Relaxed point defects in Rb2Sn2O3 (I213)

Each is one defect in a periodic cell, named by the atoms that it adds and removes. Nearby atoms may have rearranged, and its site needn't be the most stable one. Unless it was free, the lattice is the bulk crystal's, which may come from another functional.

O in place of one Rb atom (O25Rb15Sn16, charge +2, atomic moments summing to 0.7 μB), loosely relaxed in r2SCAN+rVV10:
56
Lattice="-8.5728 -8.5728 0 -8.5728 0 -8.5728 0 -8.5728 -8.5728" pbc="T T T"
Sn -17.012 -17.042 -16.955
Rb -10.846 -10.755 -15.065
O -8.785 -8.724 -14.983
O -11.253 -13.125 -13.167
Sn -9.054 -12.85 -13
O -13.034 -10.663 -13.049
Sn -8.446 -8.808 -12.976
O -15.029 -13.075 -12.877
O -8.837 -10.841 -12.796
O -6.428 -8.963 -12.847
Sn -12.991 -8.612 -12.718
Sn -13.073 -12.571 -12.598
Rb -10.806 -15.047 -10.778
Rb -6.364 -10.868 -10.789
O -4.177 -8.629 -10.809
Rb -6.435 -6.548 -10.804
O -13.035 -12.846 -10.662
Rb -10.783 -10.68 -10.667
O -12.872 -8.685 -10.685
Rb -10.668 -6.557 -10.666
Rb -15.066 -10.654 -10.625
Sn -4.359 -8.513 -8.777
Sn -12.744 -4.424 -8.769
O -8.692 -15.063 -8.689
O -10.696 -12.797 -8.678
O -6.4 -8.656 -8.691
O -12.832 -6.444 -8.658
O -8.509 -6.437 -8.695
Sn -12.728 -13.022 -8.618
Sn -8.658 -13.035 -8.631
Sn -13.027 -8.447 -8.635
O -4.236 -6.48 -8.579
O -10.717 -4.272 -8.602
O -15.027 -8.747 -8.542
Sn -8.426 -8.472 -8.542
Sn -8.698 -4.414 -8.457
O -8.521 -12.648 -6.624
Rb -10.661 -10.641 -6.603
Rb -6.354 -10.628 -6.614
Rb -10.804 -6.535 -6.56
O -8.552 -8.606 -6.497
Rb -6.403 -6.419 -6.512
Rb -2.025 -6.459 -6.444
O -8.627 -4.401 -6.397
Rb -6.456 -2.286 -6.411
Sn -8.364 -12.537 -4.691
Sn -8.435 -8.593 -4.466
O -3.969 -2.229 -4.429
O -6.425 -8.331 -4.315
Sn -4.401 -0.2 -4.275
O -8.405 -10.643 -4.17
Sn -3.77 -4.242 -4.232
O -1.563 -4.576 -4.038
O -4.202 -4.362 -2.268
Rb -6.441 -6.421 -2.114
Rb -2.027 -2.147 -2.144

O in place of one Rb atom (O25Rb15Sn16, charge -2, atomic moments summing to 0.7 μB), loosely relaxed in r2SCAN+rVV10:
56
Lattice="-8.5728 -8.5728 0 -8.5728 0 -8.5728 0 -8.5728 -8.5728" pbc="T T T"
Sn -17.031 -17.043 -17.082
O -8.654 -8.69 -15.065
Rb -10.675 -10.736 -15.004
Sn -8.659 -12.788 -12.986
O -12.856 -10.727 -12.976
Sn -8.455 -8.562 -13.038
O -10.722 -12.946 -12.921
Sn -12.782 -12.788 -12.81
O -8.515 -10.771 -12.832
Sn -12.917 -8.677 -12.778
O -6.437 -8.643 -12.793
Sn -4.41 -8.646 -12.807
O -8.639 -6.491 -12.764
Rb -10.714 -14.99 -10.762
O -12.891 -12.857 -10.751
Rb -15.012 -10.732 -10.805
Rb -10.678 -10.724 -10.794
Rb -6.429 -10.707 -10.773
O -4.201 -8.561 -10.75
Rb -10.688 -6.444 -10.777
Rb -6.454 -6.417 -10.829
O -12.783 -8.646 -10.731
O -8.644 -15.017 -8.721
Sn -12.712 -12.95 -8.709
O -10.666 -12.773 -8.675
O -15.006 -8.68 -8.71
Sn -12.974 -8.462 -8.679
Sn -4.356 -8.472 -8.708
O -12.783 -6.433 -8.67
O -8.557 -6.427 -8.67
Sn -12.76 -4.398 -8.698
O -6.406 -8.622 -8.595
O -10.698 -4.218 -8.6
Sn -8.607 -12.985 -8.476
Sn -8.455 -8.469 -8.513
O -4.245 -6.425 -8.537
Sn -8.653 -4.383 -8.513
O -8.628 -12.787 -6.46
O -8.609 -8.514 -6.476
Rb -10.739 -6.422 -6.487
Rb -6.409 -6.431 -6.477
O -8.498 -4.324 -6.468
Rb -6.482 -10.756 -6.412
Rb -10.645 -10.728 -6.412
Rb -2.056 -6.422 -6.424
Rb -6.452 -2.112 -6.436
Sn -8.592 -12.899 -4.41
Sn -8.456 -8.617 -4.414
O -4.258 -2.129 -4.397
O -8.615 -10.618 -4.268
O -6.385 -8.468 -4.334
O -2.105 -4.292 -4.274
Sn -4.138 -4.176 -4.218
O -4.345 -4.245 -2.175
Rb -2.104 -2.157 -2.223
Rb -6.403 -6.434 -2.148

O in place of one Sn atom (O25Rb16Sn15, charge -2), loosely relaxed in r2SCAN+rVV10:
56
Lattice="-8.5728 -8.5728 0 -8.5728 0 -8.5728 0 -8.5728 -8.5728" pbc="T T T"
Rb -15.45 -15.476 -15.475
Rb -10.66 -10.684 -14.973
O -8.928 -8.6 -14.567
Sn -8.71 -12.848 -12.907
O -12.848 -10.708 -12.949
O -10.77 -12.967 -12.831
Sn -12.816 -12.767 -12.759
Sn -4.449 -8.664 -12.76
O -6.468 -8.54 -12.755
Sn -8.556 -8.725 -12.655
O -8.576 -10.844 -12.589
O -12.693 -8.463 -10.841
Rb -10.692 -6.304 -10.778
O -12.957 -12.855 -10.711
Rb -10.787 -10.757 -10.749
Rb -14.984 -10.686 -10.72
Rb -6.411 -10.723 -10.681
O -4.217 -8.597 -10.704
Rb -6.447 -6.426 -10.704
Rb -10.726 -14.987 -10.626
O -15.575 -8.71 -8.999
O -8.673 -14.565 -8.885
Sn -12.524 -8.424 -8.801
Sn -4.396 -8.47 -8.661
Sn -12.816 -4.391 -8.671
O -6.439 -8.588 -8.551
O -12.897 -6.429 -8.564
O -8.595 -6.409 -8.613
Sn -4.314 -4.354 -8.642
O -10.764 -4.22 -8.567
Sn -8.781 -12.656 -8.499
O -10.894 -12.574 -8.491
Sn -8.508 -8.476 -8.473
O -4.286 -6.429 -8.526
Sn -8.711 -4.371 -8.451
O -14.337 -9.238 -8.385
Rb -1.97 -6.466 -6.654
O -8.56 -12.786 -6.419
Rb -10.767 -10.675 -6.355
Rb -6.471 -10.716 -6.415
O -8.658 -8.54 -6.409
Rb -10.756 -6.397 -6.403
Rb -6.468 -6.422 -6.446
O -8.598 -4.301 -6.403
Rb -6.761 -2.031 -6.361
Sn -8.695 -12.751 -4.408
Sn -8.475 -8.652 -4.368
Sn -4.371 -8.644 -4.284
O -6.426 -8.525 -4.337
O -2.184 -4.31 -4.295
O -4.335 -2.145 -4.338
O -8.618 -10.694 -4.197
Sn -4.234 -4.19 -4.197
O -4.335 -4.248 -2.143
Rb -2.154 -2.13 -2.136
Rb -6.529 -6.536 -2.03

O in place of one Sn atom (O25Rb16Sn15, charge -4), loosely relaxed in r2SCAN+rVV10:
56
Lattice="-8.5728 -8.5728 0 -8.5728 0 -8.5728 0 -8.5728 -8.5728" pbc="T T T"
Rb -15.334 -15.349 -15.31
Rb -10.657 -10.704 -14.949
O -8.821 -8.661 -14.715
Sn -8.68 -12.839 -12.87
O -12.819 -10.731 -12.928
O -10.741 -12.97 -12.801
Sn -12.951 -8.658 -12.778
Sn -8.561 -8.703 -12.769
Sn -4.428 -8.668 -12.772
Sn -12.791 -12.778 -12.7
O -6.462 -8.529 -12.741
O -8.573 -10.813 -12.601
O -12.651 -8.543 -10.768
O -12.938 -12.81 -10.652
Rb -10.76 -10.758 -10.707
Rb -6.388 -10.734 -10.702
O -4.194 -8.552 -10.735
Rb -10.711 -6.352 -10.717
Rb -6.389 -6.412 -10.703
Rb -10.523 -15.1 -10.525
Rb -15.09 -10.5 -10.528
O -8.524 -14.48 -8.762
Sn -12.555 -8.488 -8.662
Sn -8.475 -8.481 -8.705
Sn -4.345 -8.48 -8.687
O -8.528 -6.346 -8.704
O -6.363 -8.591 -8.639
Sn -12.762 -4.389 -8.639
Sn -4.273 -4.372 -8.594
O -10.707 -4.162 -8.552
O -12.741 -6.404 -8.469
O -4.226 -6.439 -8.485
O -10.852 -12.594 -8.414
Sn -8.731 -12.586 -8.377
Sn -8.657 -4.336 -8.432
O -14.433 -8.897 -8.344
O -8.67 -8.688 -6.759
Rb -1.909 -6.486 -6.628
Rb -6.575 -6.583 -6.409
Rb -10.6 -6.501 -6.404
O -8.555 -4.325 -6.365
Rb -6.644 -2.014 -6.398
O -8.497 -12.86 -6.321
Rb -10.688 -10.617 -6.283
Rb -6.538 -10.587 -6.344
Sn -8.679 -12.725 -4.311
O -8.611 -10.704 -4.266
O -6.418 -8.529 -4.253
O -2.178 -4.35 -4.266
O -4.341 -2.159 -4.317
Sn -4.223 -4.215 -4.168
Sn -8.555 -8.604 -4.083
O -8.695 -8.724 -2.104
O -4.35 -4.294 -2.117
Rb -2.097 -2.094 -2.079
Rb -6.563 -6.817 -1.797

O in place of one Sn atom (O25Rb16Sn15, charge -1, atomic moments summing to 0.8 μB), loosely relaxed in r2SCAN+rVV10:
56
Lattice="-8.5728 -8.5728 0 -8.5728 0 -8.5728 0 -8.5728 -8.5728" pbc="T T T"
Rb -15.43 -15.433 -15.427
Rb -10.659 -10.68 -14.977
O -8.939 -8.565 -14.534
Sn -8.717 -12.861 -12.909
O -12.849 -10.709 -12.948
O -10.774 -12.972 -12.833
Sn -12.819 -12.771 -12.772
Sn -4.46 -8.66 -12.749
O -6.479 -8.538 -12.736
O -8.572 -10.857 -12.587
Sn -8.547 -8.753 -12.631
Rb -10.803 -10.774 -10.774
O -12.695 -8.465 -10.847
Rb -10.694 -6.297 -10.811
O -12.96 -12.863 -10.719
Rb -14.977 -10.691 -10.741
Rb -6.397 -10.75 -10.68
O -4.209 -8.585 -10.698
Rb -6.451 -6.416 -10.717
Rb -10.714 -14.986 -10.622
O -8.597 -14.486 -8.919
O -15.549 -8.757 -8.926
Sn -12.479 -8.412 -8.825
Sn -4.417 -8.458 -8.663
Sn -12.804 -4.399 -8.684
Sn -4.329 -4.351 -8.66
O -6.462 -8.61 -8.569
O -12.891 -6.44 -8.56
O -8.628 -6.443 -8.645
O -10.753 -4.219 -8.585
O -10.908 -12.558 -8.474
Sn -8.819 -12.605 -8.46
Sn -8.514 -8.493 -8.477
O -4.298 -6.416 -8.514
Sn -8.711 -4.4 -8.451
O -14.299 -9.252 -8.366
Rb -1.985 -6.451 -6.638
O -8.537 -12.772 -6.419
Rb -6.446 -10.719 -6.412
O -8.676 -8.558 -6.43
Rb -10.767 -6.403 -6.396
Rb -6.471 -6.424 -6.44
O -8.602 -4.317 -6.407
Rb -10.801 -10.654 -6.331
Rb -6.765 -2.042 -6.342
Sn -8.703 -12.736 -4.404
Sn -8.476 -8.652 -4.384
Sn -4.371 -8.646 -4.297
O -6.429 -8.526 -4.339
O -2.187 -4.298 -4.316
O -4.347 -2.139 -4.325
O -8.617 -10.688 -4.186
Sn -4.24 -4.186 -4.209
O -4.335 -4.274 -2.156
Rb -2.163 -2.127 -2.139
Rb -6.502 -6.551 -2.049

O in place of one Sn atom (O25Rb16Sn15, charge -3, atomic moments summing to 0.7 μB), loosely relaxed in r2SCAN+rVV10:
56
Lattice="-8.5728 -8.5728 0 -8.5728 0 -8.5728 0 -8.5728 -8.5728" pbc="T T T"
Rb -15.344 -15.362 -15.313
Rb -10.64 -10.701 -14.944
O -8.833 -8.643 -14.637
Sn -8.672 -12.849 -12.87
O -12.814 -10.724 -12.937
O -10.735 -12.964 -12.781
Sn -12.908 -8.659 -12.792
Sn -12.786 -12.768 -12.691
Sn -8.53 -8.728 -12.703
Sn -4.413 -8.672 -12.727
O -6.439 -8.531 -12.74
O -8.55 -10.836 -12.578
O -12.677 -8.543 -10.779
Rb -10.749 -10.749 -10.686
Rb -6.382 -10.736 -10.671
O -4.237 -8.589 -10.679
Rb -10.709 -6.364 -10.701
Rb -6.405 -6.422 -10.676
Rb -10.586 -15.065 -10.564
O -12.968 -12.778 -10.648
Rb -15.082 -10.502 -10.577
O -8.564 -14.554 -8.768
Sn -12.618 -8.487 -8.67
Sn -12.764 -4.388 -8.652
Sn -4.368 -8.469 -8.64
O -8.542 -6.38 -8.615
Sn -4.27 -4.353 -8.595
O -10.706 -4.173 -8.555
O -6.404 -8.591 -8.539
Sn -8.478 -8.464 -8.504
O -12.76 -6.403 -8.474
O -4.262 -6.425 -8.493
Sn -8.727 -12.65 -8.411
O -10.844 -12.607 -8.44
O -14.509 -8.893 -8.403
Sn -8.663 -4.347 -8.423
Rb -1.922 -6.498 -6.632
O -8.654 -8.598 -6.473
Rb -6.434 -10.708 -6.381
Rb -6.468 -6.462 -6.4
Rb -10.691 -6.425 -6.381
O -8.561 -4.294 -6.368
Rb -6.635 -1.998 -6.392
O -8.498 -12.877 -6.349
Rb -10.722 -10.678 -6.313
O -6.385 -8.529 -4.356
Sn -8.669 -12.77 -4.345
O -8.556 -10.735 -4.317
Sn -8.439 -8.691 -4.331
O -2.162 -4.341 -4.268
O -4.313 -2.156 -4.308
Sn -4.213 -4.212 -4.168
O -8.766 -8.583 -2.375
O -4.336 -4.297 -2.124
Rb -2.081 -2.082 -2.108
Rb -6.578 -6.781 -1.851

Rb in place of one O atom (O23Rb17Sn16, charge +1), loosely relaxed in r2SCAN+rVV10:
56
Lattice="-8.5728 -8.5728 0 -8.5728 0 -8.5728 0 -8.5728 -8.5728" pbc="T T T"
Sn -17.011 -17.076 -17.071
Rb -15.07 -14.999 -15.006
Rb -10.671 -10.681 -14.994
O -8.67 -8.574 -15.008
O -10.718 -12.867 -12.859
Sn -8.669 -12.768 -12.946
O -12.908 -10.697 -12.89
Sn -8.441 -8.65 -12.944
O -6.383 -8.492 -12.937
Sn -12.755 -12.732 -12.757
O -8.547 -10.713 -12.817
Sn -13.012 -8.651 -12.733
Rb -6.283 -6.316 -10.888
Rb -6.377 -10.814 -10.815
Rb -10.753 -10.743 -10.758
Rb -10.8 -6.386 -10.777
Rb -10.755 -14.99 -10.679
O -12.865 -12.866 -10.717
O -12.857 -8.568 -10.694
O -4.292 -8.585 -10.744
Rb -14.846 -10.837 -10.54
Sn -8.378 -8.451 -9.43
Sn -12.749 -13.002 -8.678
Sn -4.451 -8.507 -8.704
Sn -12.759 -4.35 -8.679
O -8.541 -15.011 -8.629
O -10.712 -12.864 -8.581
Sn -12.925 -8.441 -8.64
O -10.708 -4.241 -8.571
Sn -8.663 -12.955 -8.491
O -14.953 -8.654 -8.496
O -6.521 -8.646 -8.536
O -8.75 -6.614 -8.528
O -4.33 -6.463 -8.544
O -12.909 -6.388 -8.508
Sn -8.679 -4.534 -8.469
Rb -10.938 -10.932 -6.464
O -8.545 -12.742 -6.441
Rb -6.336 -10.791 -6.426
Rb -8.804 -8.572 -6.434
Rb -2.093 -6.473 -6.446
Rb -6.34 -6.362 -6.437
Rb -10.937 -6.218 -6.412
O -8.547 -4.42 -6.423
Rb -6.497 -2.15 -6.431
Sn -8.681 -12.612 -4.394
O -8.742 -10.532 -4.352
O -4.343 -2.186 -4.366
O -6.507 -8.515 -4.325
O -2.14 -4.321 -4.297
Sn -4.19 -4.222 -4.184
Sn -4.356 -0.131 -4.224
Sn -8.363 -8.702 -3.43
Rb -6.368 -6.338 -2.056
O -4.309 -4.281 -2.144
Rb -2.224 -2.178 -2.093

Rb in place of one O atom (O23Rb17Sn16, charge +3), loosely relaxed in r2SCAN+rVV10:
56
Lattice="-8.5728 -8.5728 0 -8.5728 0 -8.5728 0 -8.5728 -8.5728" pbc="T T T"
Sn -16.971 -17.006 -17.021
Rb -15.026 -14.97 -14.982
Rb -10.697 -10.701 -15.004
O -8.662 -8.566 -14.991
Sn -8.682 -12.828 -12.979
Sn -8.387 -8.736 -12.971
O -10.723 -12.893 -12.893
O -8.531 -10.767 -12.889
O -12.927 -10.699 -12.883
O -6.373 -8.485 -12.926
Sn -12.753 -12.747 -12.759
Sn -4.336 -8.692 -12.773
Sn -13.055 -8.663 -12.719
Rb -6.276 -6.286 -10.892
Rb -6.371 -10.853 -10.817
Rb -10.78 -10.793 -10.796
Rb -10.881 -6.359 -10.824
O -12.854 -12.871 -10.718
O -12.846 -8.582 -10.703
O -4.285 -8.584 -10.726
Rb -10.778 -14.956 -10.64
Rb -14.829 -10.878 -10.527
Sn -8.473 -8.43 -9.545
Sn -12.742 -12.99 -8.676
O -6.64 -8.622 -8.708
Sn -4.511 -8.497 -8.713
Sn -12.915 -8.446 -8.659
O -8.826 -6.655 -8.679
Sn -12.759 -4.369 -8.676
O -8.532 -14.975 -8.562
O -10.714 -12.845 -8.551
Sn -8.674 -12.915 -8.462
O -14.955 -8.658 -8.536
O -4.332 -6.464 -8.548
O -12.911 -6.404 -8.521
Sn -8.697 -4.55 -8.483
O -10.711 -4.251 -8.549
Rb -6.45 -2.186 -6.458
O -8.531 -12.643 -6.421
Rb -6.257 -10.885 -6.435
Rb -10.907 -10.846 -6.442
Rb -8.472 -8.512 -6.426
Rb -2.116 -6.446 -6.425
Rb -10.94 -6.294 -6.435
Rb -6.203 -6.239 -6.41
O -8.531 -4.563 -6.441
Sn -8.696 -12.604 -4.382
O -4.332 -2.16 -4.359
O -2.14 -4.307 -4.315
O -8.789 -10.492 -4.233
O -6.611 -8.507 -4.177
Sn -4.186 -4.19 -4.185
Sn -8.427 -8.744 -3.325
O -4.309 -4.272 -2.143
Rb -6.366 -6.29 -2.048
Rb -2.296 -2.206 -2.046

Rb in place of one O atom (O23Rb17Sn16, charge -1), relaxed in r2SCAN+rVV10:
56
Lattice="-8.5728 -8.5728 0 -8.5728 0 -8.5728 0 -8.5728 -8.5728" pbc="T T T"
Rb -15.078 -15.019 -15.026
Rb -10.634 -10.643 -14.975
O -8.537 -8.561 -15.005
Sn -8.633 -12.743 -12.92
O -12.879 -10.674 -12.884
Sn -8.472 -8.606 -12.922
O -6.377 -8.479 -12.936
O -10.695 -12.792 -12.796
O -8.527 -10.678 -12.766
Sn -12.743 -12.687 -12.74
Sn -12.93 -8.628 -12.724
Rb -6.252 -6.348 -10.94
Rb -6.393 -10.769 -10.782
O -4.24 -8.596 -10.78
Rb -10.701 -15.019 -10.73
O -12.863 -12.86 -10.71
Rb -10.696 -10.702 -10.711
O -12.809 -8.55 -10.669
Rb -10.715 -6.418 -10.738
Rb -14.812 -10.801 -10.473
Sn -8.288 -8.439 -9.361
O -8.545 -15.046 -8.682
Sn -12.74 -13.048 -8.682
Sn -4.369 -8.533 -8.725
Sn -12.76 -4.314 -8.688
O -10.691 -12.931 -8.639
Sn -12.921 -8.419 -8.619
O -4.306 -6.491 -8.564
O -10.693 -4.2 -8.61
Sn -8.63 -12.982 -8.509
O -14.945 -8.658 -8.497
O -6.389 -8.66 -8.471
Sn -17.041 -8.544 -8.512
O -12.905 -6.358 -8.499
Sn -8.66 -4.573 -8.445
O -8.802 -6.633 -8.29
Rb -11.033 -11.196 -6.505
Rb -2.064 -6.508 -6.459
O -8.58 -12.907 -6.441
Rb -6.468 -10.649 -6.443
Rb -9.533 -8.569 -6.429
Rb -6.467 -6.509 -6.419
Rb -11.021 -5.946 -6.368
O -8.579 -4.26 -6.416
Rb -6.51 -2.129 -6.414
O -8.818 -10.512 -4.613
Sn -8.674 -12.563 -4.419
O -6.374 -8.501 -4.397
O -4.361 -2.227 -4.377
O -2.134 -4.362 -4.255
Sn -4.36 -0.165 -4.253
Sn -4.197 -4.268 -4.173
Sn -8.275 -8.723 -3.513
Rb -6.392 -6.396 -2.082
O -4.321 -4.283 -2.143
Rb -2.141 -2.151 -2.122

Rb in place of one O atom (O23Rb17Sn16, charge +2, atomic moments summing to 0.6 μB), loosely relaxed in r2SCAN+rVV10:
56
Lattice="-8.5728 -8.5728 0 -8.5728 0 -8.5728 0 -8.5728 -8.5728" pbc="T T T"
Sn -16.999 -17.043 -17.039
Rb -15.05 -14.978 -14.988
Rb -10.686 -10.694 -15.001
O -8.666 -8.568 -14.993
Sn -8.677 -12.8 -12.958
Sn -8.424 -8.693 -12.956
O -10.723 -12.88 -12.876
O -12.914 -10.699 -12.887
O -8.537 -10.743 -12.855
O -6.385 -8.495 -12.917
Sn -12.759 -12.74 -12.757
Sn -4.352 -8.696 -12.786
Sn -13.022 -8.659 -12.726
Rb -6.275 -6.297 -10.891
Rb -10.77 -10.769 -10.772
Rb -6.369 -10.839 -10.817
Rb -10.839 -6.369 -10.794
Rb -10.765 -14.976 -10.664
O -12.859 -12.87 -10.715
O -12.857 -8.579 -10.696
O -4.288 -8.582 -10.736
Rb -14.831 -10.859 -10.522
Sn -8.399 -8.437 -9.469
Sn -12.743 -12.997 -8.673
Sn -4.465 -8.502 -8.707
Sn -12.762 -4.357 -8.682
O -8.533 -14.994 -8.597
O -10.71 -12.852 -8.566
O -6.563 -8.622 -8.593
Sn -12.924 -8.441 -8.648
O -8.793 -6.635 -8.605
O -10.712 -4.243 -8.556
Sn -8.664 -12.937 -8.48
O -14.958 -8.652 -8.512
O -4.32 -6.465 -8.544
O -12.917 -6.393 -8.519
Sn -8.69 -4.542 -8.472
Rb -10.931 -10.896 -6.454
O -8.535 -12.702 -6.434
Rb -6.307 -10.819 -6.425
Rb -8.699 -8.532 -6.432
Rb -2.104 -6.457 -6.434
Rb -6.27 -6.315 -6.432
Rb -10.964 -6.242 -6.423
O -8.543 -4.506 -6.426
Rb -6.477 -2.178 -6.447
Sn -8.686 -12.601 -4.393
O -4.338 -2.171 -4.364
O -8.764 -10.506 -4.324
O -6.541 -8.514 -4.293
O -2.138 -4.312 -4.308
Sn -4.186 -4.205 -4.186
Sn -8.361 -8.737 -3.386
Rb -6.364 -6.312 -2.054
O -4.308 -4.275 -2.147
Rb -2.254 -2.194 -2.076

Rb in place of one Sn atom (O24Rb17Sn15, charge -1), loosely relaxed in r2SCAN+rVV10:
56
Lattice="-8.5728 -8.5728 0 -8.5728 0 -8.5728 0 -8.5728 -8.5728" pbc="T T T"
Rb -15.222 -15.217 -15.22
Rb -10.699 -10.741 -14.909
O -8.793 -8.639 -14.748
O -10.728 -12.936 -12.865
Sn -8.661 -12.814 -12.933
O -12.863 -10.73 -12.935
Sn -12.781 -12.783 -12.776
Sn -12.924 -8.661 -12.813
Sn -8.508 -8.715 -12.795
Sn -4.394 -8.669 -12.762
O -6.42 -8.518 -12.802
O -8.539 -10.805 -12.653
O -12.669 -8.538 -10.804
Rb -10.742 -14.904 -10.694
O -12.92 -12.863 -10.726
Rb -14.899 -10.698 -10.741
Rb -10.719 -10.717 -10.719
Rb -6.397 -10.706 -10.696
O -4.174 -8.581 -10.708
Rb -10.694 -6.395 -10.703
Rb -6.416 -6.438 -10.712
O -8.633 -14.732 -8.797
Sn -12.813 -12.933 -8.661
Sn -12.787 -8.51 -8.713
Sn -4.346 -8.462 -8.663
Sn -12.764 -4.397 -8.666
O -14.738 -8.799 -8.63
O -8.527 -6.38 -8.598
O -10.708 -4.169 -8.577
Sn -8.712 -12.782 -8.501
O -10.804 -12.657 -8.531
O -6.387 -8.587 -8.54
Sn -8.449 -8.445 -8.451
O -12.79 -6.423 -8.516
O -4.245 -6.422 -8.515
Sn -8.661 -4.339 -8.458
Rb -2.012 -6.414 -6.517
O -8.52 -12.799 -6.415
Rb -10.708 -10.691 -6.389
Rb -6.439 -10.709 -6.416
O -8.604 -8.545 -6.388
Rb -10.709 -6.421 -6.439
Rb -6.421 -6.419 -6.424
O -8.521 -4.253 -6.419
Rb -6.514 -2.022 -6.413
Sn -8.668 -12.76 -4.391
Sn -8.455 -8.658 -4.345
O -6.412 -8.516 -4.263
O -2.157 -4.334 -4.288
O -4.296 -2.158 -4.335
O -8.579 -10.704 -4.159
Sn -4.213 -4.214 -4.204
O -4.33 -4.29 -2.151
Rb -2.228 -2.224 -2.224
Rb -6.408 -6.513 -2.021
Rb -0.237 -0.235 -0.243

Sn in place of one O atom (O23Rb16Sn17, charge +2), loosely relaxed in r2SCAN+rVV10:
56
Lattice="-8.5728 -8.5728 0 -8.5728 0 -8.5728 0 -8.5728 -8.5728" pbc="T T T"
O -8.611 -8.682 -15.124
Rb -15.027 -15.03 -15.024
Rb -10.674 -10.743 -15.02
Sn -8.516 -8.689 -13.075
Sn -8.64 -12.776 -12.933
O -12.778 -10.645 -12.909
O -6.469 -8.484 -12.925
O -10.672 -12.9 -12.818
O -8.53 -10.734 -12.824
Sn -12.691 -12.672 -12.723
Sn -12.901 -8.616 -12.716
Sn -4.46 -8.693 -12.639
Rb -6.18 -6.133 -10.956
Rb -6.382 -10.971 -10.8
O -12.816 -12.741 -10.674
Rb -14.928 -10.714 -10.667
Rb -10.685 -10.737 -10.684
O -12.73 -8.571 -10.679
Rb -10.78 -6.379 -10.745
Rb -10.741 -14.98 -10.645
O -4.606 -8.647 -10.572
Sn -8.106 -8.357 -9.754
O -8.55 -14.996 -8.632
Sn -12.737 -12.92 -8.632
O -14.959 -8.648 -8.602
Sn -17.003 -8.474 -8.563
Sn -12.916 -8.462 -8.639
Sn -4.482 -8.441 -8.567
Sn -12.718 -4.381 -8.644
O -10.654 -4.29 -8.551
O -10.7 -12.838 -8.523
O -12.862 -6.412 -8.475
O -4.364 -6.409 -8.545
Sn -8.652 -12.948 -8.441
O -8.709 -6.744 -8.404
Sn -8.648 -4.568 -8.423
O -6.643 -8.567 -8.179
Sn -8.599 -8.497 -7.139
O -8.504 -12.865 -6.392
Rb -2.086 -6.443 -6.442
O -8.512 -4.419 -6.411
Rb -6.431 -2.135 -6.431
Rb -10.884 -10.882 -6.347
Rb -6.299 -10.877 -6.3
Rb -10.963 -6.283 -6.292
Rb -6.22 -6.242 -6.28
Sn -8.659 -12.709 -4.363
O -8.594 -10.628 -4.299
O -2.118 -4.321 -4.255
O -4.318 -2.154 -4.266
O -6.408 -8.498 -4.219
Sn -8.425 -8.622 -4.1
Sn -4.158 -4.204 -4.149
Rb -6.365 -6.407 -2.069
O -4.266 -4.32 -2.11
Rb -2.176 -2.155 -2.1

Sn in place of one O atom (O23Rb16Sn17, charge +4), loosely relaxed in r2SCAN+rVV10:
56
Lattice="-8.5728 -8.5728 0 -8.5728 0 -8.5728 0 -8.5728 -8.5728" pbc="T T T"
Sn -16.98 -17.016 -16.971
Rb -15.029 -14.997 -14.97
Rb -10.786 -10.658 -14.986
O -8.688 -8.537 -14.902
O -8.434 -10.956 -13.075
Sn -8.352 -8.903 -12.953
O -10.707 -12.945 -12.945
O -12.917 -10.762 -12.902
O -6.377 -8.564 -12.89
Sn -12.8 -12.791 -12.754
Sn -12.9 -8.74 -12.702
Sn -4.35 -8.596 -12.594
Rb -10.965 -6.387 -10.9
Rb -10.798 -10.91 -10.815
Rb -6.317 -10.932 -10.84
Rb -6.319 -6.287 -10.806
O -12.85 -12.891 -10.712
O -12.815 -8.677 -10.673
Rb -10.737 -15.029 -10.579
Rb -14.926 -10.788 -10.586
O -4.498 -8.645 -10.538
Sn -8.558 -8.688 -9.599
O -9.183 -6.853 -8.82
Sn -12.697 -12.931 -8.663
O -8.511 -14.988 -8.561
O -10.666 -12.803 -8.565
Sn -12.922 -8.439 -8.649
O -12.933 -6.379 -8.603
Sn -8.783 -4.664 -8.551
Sn -12.787 -4.337 -8.64
O -14.962 -8.671 -8.503
Sn -4.594 -8.407 -8.548
O -4.242 -6.417 -8.484
Sn -8.626 -12.935 -8.45
O -6.857 -8.14 -8.419
O -10.715 -4.222 -8.372
Sn -8.377 -7.491 -6.967
O -8.426 -5.428 -6.589
O -8.473 -12.771 -6.408
Rb -10.645 -10.694 -6.414
Rb -6.413 -10.719 -6.399
Rb -2.027 -6.363 -6.389
Rb -6.246 -2.14 -6.442
Rb -11.309 -6.325 -6.331
Rb -5.67 -6.165 -6.07
Sn -8.57 -12.679 -4.368
Sn -8.698 -4.417 -4.403
O -8.512 -10.598 -4.254
O -6.384 -8.412 -4.339
O -4.11 -2.011 -4.291
O -2.01 -4.241 -4.217
Sn -4.023 -4.029 -4.132
Sn -8.356 -8.635 -3.994
Rb -6.351 -6.376 -2.066
O -4.201 -4.174 -2.096
Rb -2.124 -2.094 -2.006
